Relaxed crystal structures

SrMnO(BO3) (Pnma), relaxed in r2SCAN+U+rVV10:
{"group": "Pnma", "cell": {"a": 6.003, "b": 6.169, "c": 8.672}, "sites": [["Sr", "4c", 0.5184, 0.25, 0.8837], ["Mn", "4a", 0, 0, 0], ["B", "4c", 0.7475, 0.25, 0.2252], ["O", "4c", 0.9231, 0.25, 0.8877], ["O", "4c", 0.2333, 0.25, 0.1178], ["O", "8d", 0.7522, 0.0562, 0.1439]]}

SrLaMnO4 (Cmmm), relaxed in r2SCAN+U+rVV10:
{"group": "Cmmm", "cell": {"a": 12.626, "b": 5.479, "c": 5.45}, "sites": [["La", "4g", 0.3593, 0, 0], ["Sr", "4h", 0.142, 0, 0.5], ["Mn", "2a", 0, 0, 0], ["Mn", "2c", 0.5, 0, 0.5], ["O", "4g", 0.1772, 0, 0], ["O", "4h", 0.34, 0, 0.5], ["O", "8n", 0, 0.2567, 0.2468]]}

PbMnO(BO3) (Pnma), relaxed in r2SCAN+U+rVV10:
{"group": "Pnma", "cell": {"a": 6.605, "b": 5.936, "c": 8.679}, "sites": [["Pb", "4c", 0.5271, 0.25, 0.852], ["Mn", "4a", 0, 0, 0], ["B", "4c", 0.7916, 0.25, 0.2608], ["O", "4c", 0.8889, 0.25, 0.8976], ["O", "4c", 0.2179, 0.25, 0.0929], ["O", "8d", 0.8309, 0.0468, 0.1868]]}

BaMnO(BO3) (Pnma), relaxed in r2SCAN+U+rVV10:
{"group": "Pnma", "cell": {"a": 6.408, "b": 6.121, "c": 8.975}, "sites": [["Ba", "4c", 0.513, 0.25, 0.8716], ["Mn", "4a", 0, 0, 0], ["B", "4c", 0.783, 0.25, 0.2404], ["O", "4c", 0.9078, 0.25, 0.9017], ["O", "4c", 0.2437, 0.25, 0.1092], ["O", "8d", 0.8024, 0.0529, 0.165]]}

NaMnGeO4 (Pnma), relaxed in r2SCAN+U+rVV10:
{"group": "Pnma", "cell": {"a": 8.976, "b": 6.704, "c": 5.204}, "sites": [["Na", "4c", 0.1611, 0.25, 0.4561], ["Mn", "4a", 0, 0, 0], ["Ge", "4c", 0.3125, 0.25, 0.9396], ["O", "4c", 0.1107, 0.25, 0.9043], ["O", "4c", 0.3983, 0.25, 0.2358], ["O", "8d", 0.1471, 0.5419, 0.2475]]}

KMnGeO4 (Pnma), relaxed in r2SCAN+U+rVV10:
{"group": "Pnma", "cell": {"a": 9.101, "b": 6.954, "c": 5.464}, "sites": [["K", "4c", 0.1525, 0.25, 0.4724], ["Mn", "4a", 0, 0, 0], ["Ge", "4c", 0.3163, 0.25, 0.9396], ["O", "4c", 0.1159, 0.25, 0.942], ["O", "4c", 0.3937, 0.25, 0.2276], ["O", "8d", 0.1361, 0.5569, 0.2462]]}

MgMnO(BO3) (P21/c), relaxed in r2SCAN+U+rVV10:
{"group": "P2_1/n", "cell": {"a": 9.262, "b": 9.243, "c": 3.142, "beta": 90.36}, "sites": [["Mg", "4e", 0.1832, 0.1042, 0.2888], ["Mn", "4e", 0.5621, 0.1192, 0.2768], ["B", "4e", 0.8676, 0.1633, 0.2936], ["O", "4e", 0.8654, 0.0212, 0.2126], ["O", "4e", 0.7385, 0.2412, 0.3165], ["O", "4e", -0.0018, 0.2358, 0.3496], ["O", "4e", 0.387, 0.0151, 0.2843]]}

RaMnO(BO3) (Pnma), relaxed in r2SCAN+U+rVV10:
{"group": "Pnma", "cell": {"a": 6.566, "b": 6.176, "c": 9.062}, "sites": [["Ra", "4c", 0.5167, 0.25, 0.8748], ["Mn", "4a", 0, 0, 0], ["B", "4c", 0.7834, 0.25, 0.2366], ["O", "4c", 0.9158, 0.25, 0.9028], ["O", "4c", 0.2399, 0.25, 0.1153], ["O", "8d", 0.8046, 0.0546, 0.1618]]}

BaLaMnO4 (I4mm), relaxed in r2SCAN+U+rVV10:
{"group": "I4mm", "cell": {"a": 3.874, "c": 13.307}, "sites": [["Ba", "2a", 0, 0, 0.645], ["La", "2a", 0, 0, 0.3578], ["Mn", "2a", 0, 0, -0.0041], ["O", "2a", 0, 0, 0.1823], ["O", "2a", 0, 0, 0.8382], ["O", "4b", 0, 0.5, 0.9896]]}

NaMnSiO4 (Pnma), relaxed in r2SCAN+U+rVV10:
{"group": "Pnma", "cell": {"a": 8.78, "b": 6.661, "c": 5.045}, "sites": [["Na", "4c", 0.1514, 0.25, 0.466], ["Mn", "4a", 0, 0, 0], ["Si", "4c", 0.3197, 0.25, 0.9533], ["O", "4c", 0.1296, 0.25, 0.9292], ["O", "4c", 0.3855, 0.25, 0.2517], ["O", "8d", 0.1264, 0.5539, 0.2874]]}

NaMnSnO4 (Pnma), relaxed in r2SCAN+U+rVV10:
{"group": "Pnma", "cell": {"a": 9.783, "b": 2.995, "c": 10.855}, "sites": [["Na", "4c", 0.763, 0.25, 0.6438], ["Mn", "4c", 0.4161, 0.25, 0.1001], ["Sn", "4c", 0.4429, 0.25, 0.6236], ["O", "4c", 0.1864, 0.25, 0.1696], ["O", "4c", 0.1221, 0.25, 0.4909], ["O", "4c", 0.5407, 0.25, 0.7898], ["O", "4c", 0.4174, 0.25, 0.4301]]}

RaMnO(BO3) (P-6), relaxed in r2SCAN+U+rVV10:
{"group": "P-6", "cell": {"a": 5.332, "c": 3.827}, "sites": [["Ra", "1a", 0, 0, 0], ["Mn", "1f", "2/3", "1/3", 0.5], ["B", "1d", "1/3", "2/3", 0.5], ["O", "1e", "2/3", "1/3", 0], ["O", "3k", 0.3325, 0.4085, 0.5]]}

RaMnO(BO3) (P21/m), relaxed in r2SCAN+U+rVV10:
{"group": "P2_1/m", "cell": {"a": 5.036, "b": 6.521, "c": 6.415, "beta": 113.4}, "sites": [["Ra", "2e", 0.3037, 0.25, 0.6029], ["Mn", "2a", 0, 0, 0], ["B", "2e", 0.5336, 0.25, 0.1937], ["O", "2e", 0.9593, 0.25, 0.8309], ["O", "2e", 0.8109, 0.25, 0.2117], ["O", "4f", 0.3895, 0.07, 0.1973]]}
